Relaxed structures: I-42m Ag2BaGeS4(001) on I4/mmm SrO2(001)

1 cell of Ag2BaGeS4(001) on 4 of SrO2(001), with [010] along [100]; the film is strained by +3.7% and +3.7% in the plane and −3.9% along its normal. The learned potential PET-MAD placed the film on the substrate, for up to three pairs of terminations. DFT then relaxed up to 6 Å on each side of the interface, with the rest of the substrate held and the rest of the film rigid, and the same atoms of each slab alone.

The interface (12 Ag, 6 Ba, 6 Ge, 48 O, 24 S and 24 Sr atoms), relaxed in r2SCAN+rVV10:
120
Lattice="7.0633 0 0 0 7.0633 0 0 0 56" pbc="T T F"
O 3.528 3.525 7.032
O 7.059 3.525 7.032
O 3.528 7.056 7.032
O 7.059 7.056 7.032
Sr 1.762 1.759 7.83
Sr 5.294 1.759 7.83
Sr 1.762 5.291 7.83
Sr 5.294 5.291 7.83
O 3.528 3.525 8.54
O 7.06 3.525 8.54
O 3.528 7.057 8.54
O 7.06 7.057 8.54
O 1.756 1.771 10.383
O 5.288 1.771 10.383
O 1.756 5.303 10.383
O 5.288 5.303 10.383
Sr 3.527 0.001 11.134
Sr 7.059 0.001 11.134
Sr 3.527 3.532 11.134
Sr 7.059 3.532 11.134
O 1.766 1.766 11.875
O 5.298 1.766 11.875
O 1.766 5.298 11.875
O 5.298 5.298 11.875
O 0 0 13.697
O 3.532 0 13.697
O 0 3.532 13.697
O 3.532 3.532 13.697
Sr 1.766 1.766 14.446
Sr 5.298 1.766 14.446
Sr 1.766 5.298 14.446
Sr 5.298 5.298 14.446
O 0 0 15.195
O 3.532 0 15.195
O 0 3.532 15.195
O 3.532 3.532 15.195
O 1.766 1.766 17.017
O 5.298 1.766 17.017
O 1.766 5.298 17.017
O 5.298 5.298 17.017
Sr 0 0 17.766
Sr 3.532 0 17.766
Sr 0 3.532 17.766
Sr 3.532 3.532 17.766
O 1.766 1.766 18.515
O 5.298 1.766 18.515
O 1.766 5.298 18.515
O 5.298 5.298 18.515
O 0 0 20.337
O 3.532 0 20.337
O 0 3.532 20.337
O 3.532 3.532 20.337
Sr 5.298 1.766 21.023
Sr 1.765 1.766 21.109
Sr 1.766 5.298 21.087
Sr 5.298 5.298 21.106
O 3.563 0.04 21.828
O 7.03 0.039 21.823
O 3.566 3.492 21.822
O 7.03 3.495 21.827
O 1.767 5.306 23.547
O 1.754 1.778 23.644
O 5.308 5.289 23.61
O 5.295 1.768 23.995
Sr 3.504 3.556 24.337
Sr 0.021 7.047 24.346
Sr 0.022 3.554 24.459
Sr 3.497 7.055 24.453
O 1.763 5.298 25.04
O 1.764 1.769 25.144
O 5.275 5.32 25.116
O 5.292 1.786 25.505
S 0.23 4.086 27.5
S 3.217 6.621 27.502
Ag 5.253 5.346 27.698
Ba 5.269 1.81 28.387
Ge 1.725 5.351 28.558
S 3.009 3.943 29.739
S 0.446 6.757 29.748
Ag 1.728 1.82 30.377
Ag 5.255 5.349 30.722
S 3.986 0.479 31.108
S 6.529 3.157 31.108
Ge 5.258 1.817 32.352
Ba 1.726 5.349 32.352
S 6.579 0.494 33.581
S 3.938 3.142 33.58
Ag 1.73 1.815 34.275
Ag 5.264 5.348 34.279
S 0.405 4.024 34.97
S 3.053 6.667 34.968
Ba 5.258 1.818 36.197
Ge 1.727 5.349 36.196
S 3.048 4.026 37.426
S 0.407 6.674 37.424
Ag 1.732 1.816 38.123
Ag 5.262 5.346 38.12
S 3.936 0.492 38.814
S 6.584 3.135 38.813
Ge 5.258 1.817 40.04
Ba 1.726 5.349 40.041
S 6.579 0.494 41.27
S 3.938 3.142 41.269
Ag 1.73 1.815 41.964
Ag 5.264 5.348 41.967
S 0.405 4.024 42.659
S 3.053 6.667 42.657
Ba 5.258 1.818 43.886
Ge 1.727 5.349 43.885
S 3.021 4.008 45.107
S 0.432 6.694 45.103
Ag 1.729 1.82 45.81
Ag 5.256 5.351 45.851
S 4.003 0.435 46.549
S 6.514 3.205 46.541
Ba 1.722 5.353 47.649
Ge 5.258 1.823 47.819
Ag 1.73 1.823 48.811
S 3.776 3.052 48.948
S 6.749 0.599 48.951

The strained slab of I-42m Ag2BaGeS4(001) alone (12 Ag, 6 Ba, 6 Ge and 24 S atoms), relaxed in r2SCAN+rVV10:
48
Lattice="7.0633 0 0 0 7.0633 0 0 0 35.84" pbc="T T F"
S 0.223 4.136 7.094
S 3.201 6.585 7.086
Ag 5.243 5.359 7.239
Ge 1.715 5.357 8.216
Ba 5.254 1.822 8.392
S 2.971 3.965 9.483
S 0.47 6.742 9.499
Ag 1.717 1.827 10.135
Ag 5.244 5.348 10.266
S 3.962 0.472 10.934
S 6.541 3.169 10.937
Ge 5.254 1.816 12.154
Ba 1.722 5.349 12.155
S 6.575 0.494 13.384
S 3.934 3.141 13.383
Ag 1.726 1.814 14.078
Ag 5.26 5.347 14.082
S 0.401 4.023 14.773
S 3.049 6.666 14.771
Ba 5.254 1.817 16
Ge 1.723 5.348 15.999
S 3.044 4.025 17.228
S 0.403 6.673 17.227
Ag 1.728 1.815 17.926
Ag 5.258 5.346 17.922
S 3.932 0.491 18.617
S 6.58 3.134 18.615
Ge 5.254 1.816 19.843
Ba 1.722 5.349 19.844
S 6.575 0.494 21.073
S 3.934 3.141 21.071
Ag 1.726 1.814 21.767
Ag 5.26 5.347 21.77
S 0.401 4.023 22.462
S 3.049 6.666 22.46
Ba 5.254 1.817 23.688
Ge 1.723 5.348 23.687
S 3.017 4.007 24.91
S 0.428 6.693 24.906
Ag 1.725 1.819 25.613
Ag 5.252 5.35 25.654
S 6.51 3.205 26.344
S 3.999 0.434 26.352
Ba 1.718 5.352 27.451
Ge 5.254 1.822 27.622
Ag 1.726 1.822 28.614
S 6.745 0.598 28.754
S 3.772 3.052 28.751
